Relaxed crystal structures

CuPdTe3 (P4/nmm), relaxed in r2SCAN+rVV10:
{"group": "P4/nmm", "origin": 2, "cell": {"a": 4.086, "c": 14.288}, "sites": [["Cu", "2a", 0.75, 0.25, 0], ["Pd", "2c", 0.25, 0.25, 0.2946], ["Te", "2c", 0.25, 0.25, 0.1089], ["Te", "2c", 0.25, 0.25, 0.4768], ["Te", "2c", 0.25, 0.25, 0.7065]]}

CuPdTe3 (P-3m1), relaxed in r2SCAN+rVV10:
{"group": "P-3m1", "cell": {"a": 4.021, "c": 17.379}, "sites": [["Cu", "2d", "2/3", "1/3", 0.0408], ["Te", "2d", "1/3", "2/3", 0.1068], ["Te", "2d", "2/3", "1/3", 0.2707], ["Pd", "2c", 0, 0, 0.3499], ["Te", "2d", "1/3", "2/3", 0.4276]]}

CuPdTe3 (P21/m), relaxed in r2SCAN+rVV10:
{"group": "P2_1/m", "cell": {"a": 7.165, "b": 3.97, "c": 17.279, "beta": 92.57}, "sites": [["Cu", "2e", 0.8756, 0.25, 0.9898], ["Cu", "2e", 0.3724, 0.25, 0.9963], ["Te", "2e", 0.1292, 0.25, 0.1045], ["Te", "2e", 0.6425, 0.25, 0.1004], ["Te", "2e", 0.4035, 0.25, 0.2728], ["Te", "2e", 0.9003, 0.75, 0.2697], ["Pd", "2e", 0.7419, 0.25, 0.3503], ["Pd", "2e", 0.2375, 0.75, 0.3499], ["Te", "2e", 0.0783, 0.25, 0.4287], ["Te", "2e", 0.5784, 0.75, 0.4277]]}

CuTe (P4/nmm), no spin, relaxed in r2SCAN+rVV10:
{"group": "P4/nmm", "origin": 2, "cell": {"a": 3.813, "c": 6.239}, "sites": [["Cu", "2a", 0.75, 0.25, 0], ["Te", "2c", 0.25, 0.25, 0.2793]]}

CuTe (P-3m1), no spin, relaxed in r2SCAN+rVV10:
{"group": "P-3m1", "cell": {"a": 3.88, "c": 7.199}, "sites": [["Cu", "2d", "2/3", "1/3", 0.0914], ["Te", "2d", "1/3", "2/3", 0.2674]]}

CuPdTe3 (C2/m), relaxed in r2SCAN+rVV10:
{"group": "C2/m", "cell": {"a": 21.217, "b": 4.068, "c": 5.594, "beta": 90.19}, "sites": [["Cu", "4i", 0.046, 0.5, 0.8505], ["Te", "4i", 0.0662, 0.5, 0.3111], ["Te", "4i", 0.12, 0, 0.7323], ["Pd", "4i", 0.169, 0.5, 0.0141], ["Te", "4i", 0.2246, 0, 0.2501]]}

CuPdTe3 (P3m1), no spin, relaxed in r2SCAN+rVV10:
{"group": "P3m1", "cell": {"a": 4.028, "c": 9.055}, "sites": [["Te", "1b", "1/3", "2/3", 0], ["Pd", "1a", 0, 0, 0.1538], ["Te", "1c", "2/3", "1/3", 0.3025], ["Cu", "1c", "2/3", "1/3", 0.5791], ["Te", "1a", 0, 0, 0.679]]}

CuPdTe3 (P-3m1), relaxed in r2SCAN+rVV10:
{"group": "P-3m1", "cell": {"a": 4.003, "c": 139.863}, "sites": [["Te", "2d", "2/3", "1/3", 0.0117], ["Cu", "2d", "1/3", "2/3", 0.0202], ["Cu", "2d", "2/3", "1/3", 0.03], ["Te", "2d", "1/3", "2/3", 0.0385], ["Te", "2d", "2/3", "1/3", 0.0621], ["Cu", "2d", "1/3", "2/3", 0.0706], ["Cu", "2d", "2/3", "1/3", 0.0804], ["Te", "2d", "1/3", "2/3", 0.0889], ["Te", "2d", "2/3", "1/3", 0.1123], ["Cu", "2d", "1/3", "2/3", 0.1208], ["Cu", "2d", "2/3", "1/3", 0.1306], ["Te", "2d", "1/3", "2/3", 0.1391], ["Te", "2d", "2/3", "1/3", 0.1627], ["Cu", "2d", "1/3", "2/3", 0.171], ["Cu", "2d", "2/3", "1/3", 0.1809], ["Te", "2d", "1/3", "2/3", 0.1894], ["Te", "2d", "2/3", "1/3", 0.2097], ["Pd", "2c", 0, 0, 0.2196], ["Te", "2d", "1/3", "2/3", 0.2294], ["Te", "2d", "2/3", "1/3", 0.2471], ["Pd", "2c", 0, 0, 0.257], ["Te", "2d", "1/3", "2/3", 0.2671], ["Te", "2d", "2/3", "1/3", 0.2844], ["Pd", "2c", 0, 0, 0.2944], ["Te", "2d", "1/3", "2/3", 0.3044], ["Te", "2d", "2/3", "1/3", 0.3217], ["Pd", "2c", 0, 0, 0.3318], ["Te", "2d", "1/3", "2/3", 0.3418], ["Te", "2d", "2/3", "1/3", 0.3591], ["Pd", "2c", 0, 0, 0.3691], ["Te", "2d", "1/3", "2/3", 0.3791], ["Te", "2d", "2/3", "1/3", 0.3965], ["Pd", "2c", 0, 0, 0.4065], ["Te", "2d", "1/3", "2/3", 0.4165], ["Te", "2d", "2/3", "1/3", 0.4339], ["Pd", "2c", 0, 0, 0.4439], ["Te", "2d", "1/3", "2/3", 0.4539], ["Te", "2d", "2/3", "1/3", 0.4713], ["Pd", "2c", 0, 0, 0.4813], ["Te", "2d", "1/3", "2/3", 0.4913]]}

CuPdTe3 (P21/m), relaxed in r2SCAN+rVV10:
{"group": "P2_1/m", "cell": {"a": 7.053, "b": 3.994, "c": 68.397, "beta": 90.69}, "sites": [["Te", "2e", 0.8782, 0.75, 0.0219], ["Te", "2e", 0.3782, 0.75, 0.0219], ["Cu", "2e", 0.8809, 0.25, 0.0461], ["Cu", "2e", 0.381, 0.25, 0.046], ["Cu", "2e", 0.1316, 0.75, 0.0502], ["Cu", "2e", 0.6314, 0.75, 0.0502], ["Te", "2e", 0.1344, 0.25, 0.0743], ["Te", "2e", 0.634, 0.25, 0.0743], ["Te", "2e", 0.8902, 0.75, 0.1179], ["Te", "2e", 0.3888, 0.75, 0.1184], ["Cu", "2e", 0.893, 0.25, 0.1415], ["Cu", "2e", 0.3914, 0.25, 0.1427], ["Cu", "2e", 0.1427, 0.75, 0.1464], ["Cu", "2e", 0.6423, 0.75, 0.1461], ["Te", "2e", 0.1384, 0.25, 0.1706], ["Te", "2e", 0.6523, 0.25, 0.1703], ["Te", "2e", 0.4012, 0.25, 0.2146], ["Te", "2e", 0.8973, 0.75, 0.2139], ["Pd", "2e", 0.7346, 0.25, 0.2343], ["Pd", "2e", 0.2306, 0.75, 0.2342], ["Te", "2e", 0.0668, 0.25, 0.2543], ["Te", "2e", 0.5661, 0.75, 0.254], ["Te", "2e", 0.4053, 0.25, 0.2902], ["Te", "2e", 0.9059, 0.75, 0.2902], ["Pd", "2e", 0.7384, 0.25, 0.3103], ["Pd", "2e", 0.2384, 0.75, 0.3103], ["Te", "2e", 0.071, 0.25, 0.3306], ["Te", "2e", 0.5714, 0.75, 0.3305], ["Te", "2e", 0.4104, 0.25, 0.3659], ["Te", "2e", 0.9103, 0.75, 0.3659], ["Pd", "2e", 0.743, 0.25, 0.3862], ["Pd", "2e", 0.2431, 0.75, 0.3862], ["Te", "2e", 0.0757, 0.25, 0.4064], ["Te", "2e", 0.5757, 0.75, 0.4064], ["Te", "2e", 0.4152, 0.25, 0.4418], ["Te", "2e", 0.9151, 0.75, 0.4418], ["Pd", "2e", 0.7478, 0.25, 0.4621], ["Pd", "2e", 0.2479, 0.75, 0.4621], ["Te", "2e", 0.0805, 0.25, 0.4822], ["Te", "2e", 0.5806, 0.75, 0.4823]]}

CuPdTe3 (P-3m1), relaxed in r2SCAN+rVV10:
{"group": "P-3m1", "cell": {"a": 4.122, "c": 17.003}, "sites": [["Te", "2c", 0, 0, 0.0825], ["Cu", "2d", "1/3", "2/3", 0.1262], ["Te", "2d", "1/3", "2/3", 0.2737], ["Pd", "2c", 0, 0, 0.3511], ["Te", "2d", "2/3", "1/3", 0.4316]]}

CuPdTe3 (R-3m), no spin, relaxed in r2SCAN+rVV10:
{"group": "R-3m", "cell": {"a": 4.127, "c": 50.956}, "sites": [["Te", "6c", 0, 0, 0.0278], ["Cu", "6c", 0, 0, 0.7085], ["Te", "6c", 0, 0, 0.7578], ["Pd", "6c", 0, 0, 0.4501], ["Te", "6c", 0, 0, 0.1437]]}

CuTe (P-3m1), no spin, relaxed in r2SCAN+rVV10:
{"group": "P-3m1", "cell": {"a": 4.142, "c": 12.91}, "sites": [["Te", "2c", 0, 0, 0.1084], ["Cu", "2d", "1/3", "2/3", 0.1645], ["Te", "2d", "1/3", "2/3", 0.361], ["Cu", "2d", "2/3", "1/3", 0.439]]}

CuPdTe3 (P-3m1), relaxed in r2SCAN+rVV10:
{"group": "P-3m1", "cell": {"a": 4.091, "c": 117.387}, "sites": [["Cu", "2d", "1/3", "2/3", 0.0065], ["Te", "2d", "2/3", "1/3", 0.0155], ["Cu", "2d", "2/3", "1/3", 0.037], ["Te", "2c", 0, 0, 0.0436], ["Te", "2c", 0, 0, 0.0674], ["Cu", "2d", "1/3", "2/3", 0.0739], ["Te", "2d", "1/3", "2/3", 0.0955], ["Cu", "2d", "2/3", "1/3", 0.1044], ["Cu", "2d", "1/3", "2/3", 0.1174], ["Te", "2d", "2/3", "1/3", 0.1264], ["Cu", "2d", "2/3", "1/3", 0.1479], ["Te", "2c", 0, 0, 0.1544], ["Te", "2c", 0, 0, 0.1782], ["Cu", "2d", "1/3", "2/3", 0.1848], ["Te", "2d", "1/3", "2/3", 0.2061], ["Pd", "2c", 0, 0, 0.2175], ["Te", "2d", "2/3", "1/3", 0.2292], ["Te", "2d", "1/3", "2/3", 0.2494], ["Pd", "2c", 0, 0, 0.261], ["Te", "2d", "2/3", "1/3", 0.2725], ["Te", "2d", "1/3", "2/3", 0.2928], ["Pd", "2c", 0, 0, 0.3044], ["Te", "2d", "2/3", "1/3", 0.3159], ["Te", "2d", "1/3", "2/3", 0.3363], ["Pd", "2c", 0, 0, 0.3478], ["Te", "2d", "2/3", "1/3", 0.3593], ["Te", "2d", "1/3", "2/3", 0.3798], ["Pd", "2c", 0, 0, 0.3913], ["Te", "2d", "2/3", "1/3", 0.4028], ["Te", "2d", "1/3", "2/3", 0.4233], ["Pd", "2c", 0, 0, 0.4348], ["Te", "2d", "2/3", "1/3", 0.4463], ["Te", "2d", "1/3", "2/3", 0.4668], ["Pd", "2c", 0, 0, 0.4783], ["Te", "2d", "2/3", "1/3", 0.4898]]}

CuPdTe3 (P-3m1), relaxed in r2SCAN:
{"group": "P-3m1", "cell": {"a": 4.144, "c": 17.103}, "sites": [["Te", "2c", 0, 0, 0.0823], ["Cu", "2d", "1/3", "2/3", 0.126], ["Te", "2d", "1/3", "2/3", 0.2736], ["Pd", "2c", 0, 0, 0.3506], ["Te", "2d", "2/3", "1/3", 0.4305]]}

CuPdTe3 (R-3m), relaxed in r2SCAN+rVV10:
{"group": "R-3m", "cell": {"a": 4.039, "c": 50.656}, "sites": [["Cu", "6c", 0, 0, 0.1524], ["Pd", "6c", 0, 0, 0.0512], ["Te", "6c", 0, 0, 0.2031], ["Te", "6c", 0, 0, 0.3087], ["Te", "6c", 0, 0, 0.4115]]}
